Relaxed point defects in AlTiNO5Ac2 (I4mm)

Each is one defect in a periodic cell, named by the atoms that it adds and removes. Nearby atoms may have rearranged, and its site needn't be the most stable one. Unless it was free, the lattice is the bulk crystal's, which may come from another functional.

One interstitial Au atom (Ac12Al6AuN6O30Ti6, charge +3), loosely relaxed in r2SCAN:
61
Lattice="2.7654 -8.2961 -4.0012 8.2961 -2.7654 4.0012 -2.7654 -8.2961 4.0012" pbc="T T T"
Al 2.744 -8.334 -3.955
Ac 3.333 -10.672 -2.005
N 2.781 -8.248 -1.956
Ti 2.751 -8.232 -0.09
O 1.355 -15.217 0.014
Ti 2.8 -13.859 -0.048
O 6.863 -12.487 0.028
O 1.293 -12.404 0.033
O 4.126 -12.382 0.001
O 6.797 -6.963 0.015
O 1.321 -6.893 0.046
O 4.111 -6.81 0.02
Al 5.519 -5.537 -0.007
O 1.409 -4.16 0.046
Al 5.597 -11.081 0.078
O 6.931 -9.756 0.128
O 1.385 -9.692 0.052
O 9.668 -9.733 0.064
O 4.247 -9.625 0.058
Ac -0.052 -13.843 1.947
Ac 2.782 -11.03 1.941
Ac 2.752 -5.534 1.934
N 5.415 -16.638 2.032
Ac 2.817 -16.493 1.977
Au 9.596 -15.166 2.029
Ac 5.552 -13.885 1.983
O 2.748 -13.829 2.015
N 0.007 -11.089 1.987
N 5.525 -11.14 2.003
Ac 8.329 -11.08 1.98
Ac -0.045 -8.311 1.956
Ac 5.51 -8.333 1.985
N 5.512 -5.561 2.026
N -0.028 -5.529 1.982
Ac 8.273 -5.535 1.985
Ac 5.416 -2.86 1.959
O 2.769 -8.251 2.07
O 8.267 -8.273 2.109
O 2.905 -2.744 2.138
O 8.167 -13.73 2.172
Ti 5.519 -11.161 3.798
Ti 0.059 -11.072 3.781
Ti 5.474 -5.522 3.83
Ti 5.452 -16.599 3.917
O 6.854 -15.182 4.038
O 4.155 -12.57 4.01
O 1.46 -12.424 4.014
O 4.009 -9.787 3.97
O 6.856 -9.675 4.021
O -1.358 -9.621 3.992
O 1.351 -9.599 3.963
Al 2.716 -8.312 3.952
Al 8.305 -8.339 3.971
O 6.953 -6.951 4.034
O 1.393 -6.878 3.971
Al 8.226 -13.772 4.081
O 6.933 -12.454 4.079
O 4.138 -7.007 4.073
O 6.917 -4.172 4.094
Ac 5.084 -8.858 5.933
O 5.476 -11.194 6.133

One interstitial Au atom (Ac12Al6AuN6O30Ti6, charge +1), loosely relaxed in r2SCAN:
61
Lattice="2.7654 -8.2961 -4.0012 8.2961 -2.7654 4.0012 -2.7654 -8.2961 4.0012" pbc="T T T"
Al 2.833 -8.298 -3.94
Ac 2.783 -11.019 -2.048
Ac 2.642 -5.48 -2.047
N 2.727 -8.271 -1.949
Ti 2.773 -13.742 -0.211
Ti 2.736 -8.287 -0.074
O 1.284 -15.11 0.041
O 1.349 -12.388 0.006
O 9.669 -9.752 0.014
O 1.347 -6.878 0.049
O 6.837 -6.946 0.023
O 4.106 -6.76 0.006
Al 0.007 -5.52 0.01
O 1.375 -4.14 0.036
O 4.145 -12.44 0.085
O 6.925 -12.43 0.07
Al 5.502 -11.099 0.121
O 1.378 -9.681 0.102
O 4.188 -9.656 0.072
Al 5.518 -5.471 0.07
O 6.901 -9.716 0.467
N 5.423 -16.698 1.958
Ac 2.438 -16.01 1.998
Ac 5.523 -13.847 1.98
N -0.089 -11.153 1.968
N 5.466 -11.168 2.045
Ac 2.761 -11.058 1.964
Ac 8.32 -11.095 1.988
Ac 0.008 -8.277 1.954
Ac 5.517 -8.305 1.996
Ac 8.349 -5.664 1.953
N -0.019 -5.508 1.987
Ac 2.787 -5.508 1.958
Au 3.936 -1.585 1.978
O 8.328 -13.807 2.09
O 8.388 -8.21 2.095
O 2.9 -8.148 2.054
N 5.53 -5.591 2.064
O 2.771 -13.657 2.158
O 2.539 -2.978 2.222
O 1.437 -9.601 3.546
Ti 5.45 -16.682 3.849
Ti 5.602 -11.071 3.82
Ti 0.019 -11.034 3.777
O 6.877 -15.25 3.908
O 6.951 -9.651 3.944
Al 2.75 -8.303 3.946
Ti 5.513 -5.592 3.923
Al 8.301 -13.831 3.98
O 6.979 -12.479 4.014
O 4.15 -9.703 4.04
O 6.927 -6.961 4.047
O 1.364 -6.904 4.028
O 7.04 -4.192 4.043
O 4.244 -12.57 4.103
O 1.463 -12.353 4.11
O -1.311 -9.598 4.09
O 4.121 -6.948 4.136
Ac 3.333 -11.403 6.02
Ac 5.531 -8.297 5.976
O 5.699 -11.045 6.138

One interstitial Au atom (Ac12Al6AuN6O30Ti6, charge -1), loosely relaxed in r2SCAN:
61
Lattice="2.7654 -8.2961 -4.0012 8.2961 -2.7654 4.0012 -2.7654 -8.2961 4.0012" pbc="T T T"
Ac 2.834 -11.11 -2.181
N 2.852 -8.197 -2.071
Ac 2.711 -5.598 -2.071
Ac 5.418 -8.35 -2.03
O 1.296 -9.734 -1.019
Ti 2.656 -13.763 -0.215
O 6.97 -12.36 -0.169
Ti 2.612 -8.444 -0.157
O 1.207 -15.115 -0.073
O 4.24 -12.552 -0.054
Al 5.507 -11.123 -0.071
O 9.56 -9.866 -0.102
O 6.743 -9.673 -0.054
O 4.052 -9.838 0.015
O 4.168 -6.988 -0.036
O 1.325 -6.948 0.031
Al 5.466 -5.63 -0.042
O 1.311 -4.229 -0.007
O 4.148 -4.238 0.033
O 1.516 -12.223 0.119
Al 0.391 -10.694 0.345
O 1.496 -9.539 1.138
Ac 5.207 -13.942 1.836
Ac 8.249 -10.997 1.789
N 5.515 -16.642 1.918
Ac 5.478 -8.351 1.882
Ac 2.749 -5.617 1.895
N 5.528 -5.605 1.876
N 5.576 -11.195 1.966
O 8.263 -8.404 2.049
N -0.093 -5.509 1.966
O 2.712 -2.762 2.03
O 2.675 -13.855 2.056
N -0.098 -11.211 2.072
Ac 2.879 -11.145 2.1
Ac -0.109 -8.213 2.121
O 3.002 -8.085 2.127
Au 7.963 -14.149 2.214
Ti 5.522 -5.59 3.678
Ti 5.491 -16.642 3.755
Ti 5.619 -11.192 3.799
Ti -0.005 -11.113 3.847
O 4.105 -15.226 3.927
Al 8.248 -8.359 3.947
O 6.865 -7.044 3.874
O 6.982 -4.267 3.949
O 4.16 -12.546 3.988
O 1.453 -9.735 3.963
O 4.174 -9.718 3.963
O 6.918 -9.737 3.999
O -1.369 -9.63 3.999
Al 2.754 -8.309 3.953
O 1.254 -7.005 4.005
O 4.027 -6.842 3.988
Al 8.234 -2.839 3.999
O 6.855 -15.417 4.109
O 7.065 -12.451 4.148
Ac 5.457 -8.63 5.848
Ac 5.557 -13.93 5.864
Ac 2.727 -11.132 5.896
O 5.488 -11.171 6.063

One interstitial Au atom (Ac12Al6AuN6O30Ti6, atomic moments summing to 0.9 μB), loosely relaxed in r2SCAN:
61
Lattice="2.7654 -8.2961 -4.0012 8.2961 -2.7654 4.0012 -2.7654 -8.2961 4.0012" pbc="T T T"
Al 2.832 -8.289 -3.926
Ac 2.779 -11.019 -2.034
N 2.733 -8.26 -1.946
Ti 2.777 -13.743 -0.216
Ti 2.735 -8.281 -0.073
O 1.29 -15.106 0.044
O 1.359 -12.386 0.004
O 9.685 -9.75 0.019
O 6.832 -6.935 0.031
O 4.11 -6.757 -0.002
Al 0.002 -5.524 0.012
O 1.362 -4.159 0.017
O 6.916 -12.453 0.075
O 4.146 -12.444 0.099
Al 5.505 -11.098 0.109
O 1.381 -9.678 0.086
O 4.175 -9.66 0.07
O 1.339 -6.883 0.055
Al 5.526 -5.47 0.08
O 4.231 -4.068 0.117
O 1.436 -1.304 0.101
O 6.867 -9.764 0.447
N 5.417 -16.704 1.933
Au 3.938 -1.587 1.914
Ac 2.45 -16.01 2.014
Ac 5.523 -13.861 1.987
Ac -0.114 -13.75 1.958
N 5.461 -11.177 2.043
N -0.085 -11.141 1.963
Ac 2.743 -11.062 1.967
Ac 8.314 -11.09 1.99
Ac 0.004 -8.294 1.963
Ac 5.529 -8.314 1.992
O 2.942 -8.12 2.042
N -0.023 -5.502 1.984
Ac 2.78 -5.512 1.965
O 8.339 -13.797 2.088
O 8.372 -8.231 2.093
N 5.525 -5.59 2.069
O 2.773 -13.656 2.164
O 2.511 -3.011 2.228
O 1.462 -9.572 3.437
Ti 5.593 -11.072 3.813
Ti 0.014 -11.037 3.837
Ti 5.458 -16.674 3.875
O 6.906 -15.213 3.892
O 6.942 -9.648 3.945
Al 2.744 -8.313 3.948
Ti 5.514 -5.601 3.923
Al 8.297 -13.831 3.995
O 6.982 -12.463 4.01
O 4.157 -9.705 4.036
O 6.929 -6.96 4.05
O 1.372 -6.89 4.015
O 7.031 -4.184 4.049
O 4.251 -12.571 4.116
O 4.129 -6.959 4.141
Ac 5.608 -13.955 5.961
Ac 3.323 -11.389 6.042
Ac 5.52 -8.296 5.989
O 5.696 -11.047 6.147

One interstitial Au atom (Ac12Al6AuN6O30Ti6, charge +2, atomic moments summing to 0.9 μB), loosely relaxed in r2SCAN:
61
Lattice="2.7654 -8.2961 -4.0012 8.2961 -2.7654 4.0012 -2.7654 -8.2961 4.0012" pbc="T T T"
Al 2.744 -8.335 -3.957
Ac 3.312 -10.686 -1.992
N 2.778 -8.241 -1.956
Ti 2.754 -13.82 -0.108
Ti 2.749 -8.233 -0.09
O 1.342 -15.216 0.005
O 6.868 -12.484 0.036
O 4.133 -12.379 0.002
O 9.666 -9.753 0.039
O 4.25 -9.626 0.05
O 4.111 -6.818 0.037
Al 5.519 -5.536 -0.01
O 1.402 -4.161 0.04
Al 5.598 -11.083 0.073
Al -0.06 -11.018 0.086
O 6.93 -9.759 0.113
O 1.391 -9.701 0.052
O 6.812 -6.97 0.072
O 1.321 -6.906 0.062
O 1.313 -12.413 0.236
Ac 2.777 -11.045 1.946
N 5.423 -16.623 2.036
Ac 2.821 -16.467 1.965
Au 9.575 -15.138 2.015
Ac 5.541 -13.882 1.961
Ac -0.043 -13.841 1.956
N 5.522 -11.128 2.003
Ac 8.33 -11.09 1.979
N -0.042 -11.029 2.006
Ac -0.041 -8.295 1.961
Ac 5.514 -8.331 1.982
N -0.017 -5.533 1.975
Ac 2.74 -5.539 1.951
N 5.473 -5.514 2.007
Ac 8.27 -5.541 1.977
Ac 5.415 -2.857 1.961
O 2.794 -13.879 2.058
O 2.77 -8.272 2.073
O 8.329 -8.345 2.083
O 2.902 -2.762 2.132
O 8.128 -13.702 2.184
Ti 5.523 -11.162 3.801
Ti 0.047 -11.062 3.789
O 6.953 -6.965 3.824
Ti 5.496 -5.541 3.814
Ti 5.462 -16.605 3.923
O 6.869 -15.19 4.05
O 4.158 -12.566 4.013
O 1.456 -12.416 3.971
O 4.011 -9.785 3.984
O 6.856 -9.673 4.024
O -1.356 -9.604 4.026
O 1.355 -9.602 3.98
Al 2.711 -8.306 3.957
Al 8.296 -8.33 3.961
O 1.391 -6.88 3.971
O 6.936 -12.441 4.078
O 4.139 -7.008 4.059
O 6.925 -4.181 4.092
Ac 5.102 -8.851 5.939
O 5.484 -11.202 6.129
